Relaxed structures: Fm-3m RbCl(100) on P213 RuSi(100)

1 cell of RbCl(100) on 1 of RuSi(100), with [01-1] along [010]; the film is strained by +1.5% and +1.5% in the plane and −0.1% along its normal. The learned potential PET-MAD placed the film on the substrate, for up to three pairs of terminations. DFT then relaxed up to 6 Å on each side of the interface, with the rest of the substrate held and the rest of the film rigid, and the same atoms of each slab alone.

The interface (6 Cl, 6 Rb, 20 Ru and 20 Si atoms), relaxed in r2SCAN+rVV10:
52
Lattice="4.7012 0 0 0 4.7012 0 0 0 56" pbc="T T F"
Ru 0.489 2.013 7.609
Si 2.884 2.802 7.64
Si 0.423 4.338 8.336
Ru 2.851 0.481 8.491
Si 4.277 1.938 9.831
Ru 1.84 2.915 9.824
Si 1.954 0.434 10.704
Ru 4.151 4.15 10.843
Ru 0.548 1.787 12.063
Si 2.766 2.766 12.215
Si 0.413 4.288 13.035
Ru 2.915 0.565 13.187
Ru 1.786 2.915 14.408
Si 4.288 1.938 14.56
Si 1.938 0.413 15.386
Ru 4.136 4.136 15.538
Ru 0.565 1.786 16.759
Si 2.763 2.763 16.911
Si 0.413 4.288 17.736
Ru 2.915 0.565 17.888
Ru 1.786 2.915 19.109
Si 4.288 1.938 19.261
Si 1.938 0.413 20.087
Ru 4.136 4.136 20.239
Ru 0.565 1.786 21.46
Si 2.763 2.763 21.612
Si 0.413 4.288 22.437
Ru 2.915 0.565 22.589
Ru 1.786 2.915 23.811
Si 4.288 1.938 23.962
Si 1.933 0.411 24.796
Ru 4.148 4.135 24.932
Ru 0.548 1.788 26.143
Si 2.74 2.795 26.298
Ru 2.887 0.58 27.181
Si 0.4 4.306 27.215
Ru 1.802 2.827 28.49
Si 4.231 2.014 28.726
Si 1.828 0.418 29.314
Ru 4.168 4.403 29.551
Rb 1.948 2.226 32.117
Cl 4.295 4.448 32.111
Cl 1.964 2.11 35.376
Rb 4.314 4.464 35.367
Rb 1.96 2.081 38.627
Cl 4.31 4.431 38.627
Cl 1.96 2.081 41.901
Rb 4.31 4.431 41.901
Rb 1.971 2.09 45.18
Cl 4.305 4.431 45.184
Cl 1.958 2.08 48.438
Rb 4.31 4.432 48.436

The strained slab of Fm-3m RbCl(100) alone (6 Cl and 6 Rb atoms), relaxed in r2SCAN+rVV10:
12
Lattice="4.7012 0 0 0 4.7012 0 0 0 30.24" pbc="T T F"
Cl 4.269 4.418 6.95
Rb 1.919 2.065 6.957
Cl 1.935 2.051 10.194
Rb 4.287 4.4 10.199
Rb 1.958 2.052 13.48
Cl 4.309 4.402 13.48
Cl 1.958 2.052 16.754
Rb 4.309 4.402 16.754
Rb 1.969 2.061 20.032
Cl 4.303 4.402 20.037
Cl 1.956 2.051 23.291
Rb 4.308 4.403 23.288
